Relaxed structures from a DFT study of a neutral Si atom on Ga's site in clean GaAs(111)B-2×2

They can include metastable forms and reference structures, such as a clean host or a free molecule. Learned potentials proposed many of the starting structures, and made any amorphous part.

A slab (As72Ga59H18Si), relaxed in r2SCAN+rVV10 with the first 45 atoms held:
150
Lattice="13.834 0 0 6.917 11.9806 0 0 0 32.5" pbc="T T F"
H 12.394 0.087 6
H 0.795 1.204 6
H 7.562 2.704 6
H 5.477 4.08 6
H 7.712 5.197 6
H 14.479 6.697 6
H 12.394 8.073 6
H 14.628 9.191 6
H 7.562 10.691 6
As 0 0 6.51
As 6.917 3.994 6.51
As 13.834 7.987 6.51
H 6.917 0 7.4
H 3.458 1.997 7.4
H 10.375 1.997 7.4
H 13.834 3.994 7.4
H 3.459 5.99 7.4
H 10.376 5.99 7.4
H 6.917 7.987 7.4
H 10.376 9.984 7.4
H 17.293 9.984 7.4
Ga 0 0 8.97
Ga 6.917 0 8.97
Ga 3.458 1.997 8.97
Ga 10.375 1.997 8.97
Ga 6.917 3.994 8.97
Ga 13.834 3.994 8.97
Ga 3.459 5.99 8.97
Ga 10.376 5.99 8.97
Ga 6.917 7.987 8.97
Ga 13.834 7.987 8.97
Ga 10.376 9.984 8.97
Ga 17.293 9.984 8.97
As 2.306 0 9.785
As 9.223 0 9.785
As 5.764 1.997 9.785
As 12.681 1.997 9.785
As 2.306 3.994 9.785
As 9.223 3.994 9.785
As 5.764 5.99 9.785
As 12.681 5.99 9.785
As 9.223 7.987 9.785
As 16.14 7.987 9.785
As 5.764 9.984 9.785
As 12.681 9.984 9.785
Ga 5.786 1.99 12.234
Ga 12.684 1.984 12.224
Ga 9.201 3.995 12.237
Ga 16.103 3.996 12.212
Ga 5.787 6 12.233
Ga 12.683 6.005 12.225
Ga 9.215 7.997 12.203
Ga 16.11 7.994 12.237
Ga 5.779 10.006 12.225
Ga 12.697 9.964 12.224
Ga 9.193 11.977 12.237
Ga 16.132 11.975 12.203
As 11.517 0.002 13.019
As 11.528 3.994 13.018
As 11.517 7.989 13.019
As 18.444 7.995 13.01
As 11.527 11.974 13.01
As 8.073 1.987 13.062
As 14.979 2.002 13.063
As 4.601 3.995 13.064
As 8.074 6.003 13.062
As 14.978 5.988 13.063
As 8.067 9.977 13.071
As 14.984 9.995 13.071
Ga 11.519 0.003 15.443
Si 4.602 3.996 15.444
Ga 11.519 7.989 15.443
Ga 4.635 0.002 15.468
Ga 8.045 1.968 15.505
Ga 14.962 2.033 15.506
Ga 11.512 3.997 15.482
Ga 8.044 6.027 15.505
Ga 14.964 5.962 15.505
Ga 4.634 7.992 15.468
Ga 8.066 9.99 15.52
Ga 14.982 9.985 15.52
As 13.812 0.017 16.297
As 10.366 1.987 16.289
As 3.492 2.06 16.274
As 6.833 3.997 16.281
As 3.493 5.933 16.273
As 10.364 6.007 16.289
As 13.812 7.977 16.297
As 10.39 9.985 16.289
As 17.305 9.989 16.291
As 13.804 3.998 16.381
As 6.907 8.004 16.38
As 13.824 11.972 16.38
Ga 13.766 0.014 18.743
Ga 10.383 1.953 18.737
Ga 10.384 6.049 18.737
Ga 13.766 7.986 18.743
Ga 10.396 9.947 18.737
Ga 17.313 10.036 18.737
Ga 3.486 2.076 18.757
Ga 6.822 4 18.763
Ga 3.485 5.927 18.758
Ga 13.81 3.999 18.86
Ga 6.906 8 18.859
Ga 13.823 11.979 18.859
As 2.301 0.02 19.325
As 9.195 4.001 19.325
As 16.134 7.983 19.326
As 9.225 0.002 19.657
As 5.747 2.006 19.674
As 12.653 1.992 19.661
As 16.129 4.001 19.672
As 5.746 5.993 19.675
As 12.654 6.007 19.659
As 9.225 8 19.656
As 12.663 9.973 19.662
As 19.581 10.007 19.659
Ga 2.296 0.017 21.707
Ga 9.189 3.998 21.707
Ga 16.13 7.979 21.708
Ga 9.384 7.998 22.15
Ga 9.383 0.004 22.151
Ga 12.573 1.849 22.153
Ga 5.661 2.159 22.172
Ga 2.462 4.001 22.17
Ga 5.662 5.844 22.173
Ga 12.573 6.154 22.152
Ga 12.581 9.832 22.154
Ga 19.497 10.151 22.152
As 4.514 0.005 22.72
As 1.178 1.93 22.722
As 8.097 2.073 22.729
As 11.419 4.001 22.703
As 8.099 5.926 22.722
As 15.01 6.07 22.729
As 18.348 7.997 22.72
As 15.02 9.909 22.707
As 8.101 10.071 22.711
As 11.51 0.008 23.314
As 4.593 4.001 23.324
As 11.51 7.994 23.313
As 3.72 0.006 25.049
As 10.647 4.004 25.039
As 15.412 9.24 25.046
As 8.492 10.752 25.047
As 1.575 1.243 25.055
As 8.502 2.771 25.06
As 8.505 5.243 25.055
As 15.409 6.769 25.06
As 17.555 8.002 25.05
